Relaxed structures from a DFT study of gaseous Ni(NH3); name: amminenickel

They can include metastable forms and fragments. An ion may have rearranged or come apart. Learned potentials proposed many of the starting structures.

The neutral form of Ni(NH3) (3 H, 1 N and 1 Ni atoms, singlet), relaxed in ωB97X-D3(BJ):
5
pbc="F F F"
Ni -0.332 -0.689 1.673
N 0.035 0.071 -0.173
H -0.742 0.647 -0.484
H 0.873 0.645 -0.166
H 0.167 -0.675 -0.85

The cation of Ni(NH3) (3 H, 1 N and 1 Ni atoms, charge +1, doublet), relaxed in ωB97X-D3(BJ):
5
pbc="F F F"
Ni -0.333 -0.715 1.649
N 0.03 0.065 -0.15
H -0.728 0.663 -0.474
H 0.873 0.637 -0.161
H 0.158 -0.65 -0.864

The anion of Ni(NH3) (3 H, 1 N and 1 Ni atoms, charge -1, doublet), relaxed in ωB97X-D3(BJ):
5
pbc="F F F"
Ni 0.487 -0.42 2.589
N -0.327 0.037 -0.882
H 0.613 -0.324 -1.03
H -0.572 -0.326 0.042
H -0.201 1.033 -0.719
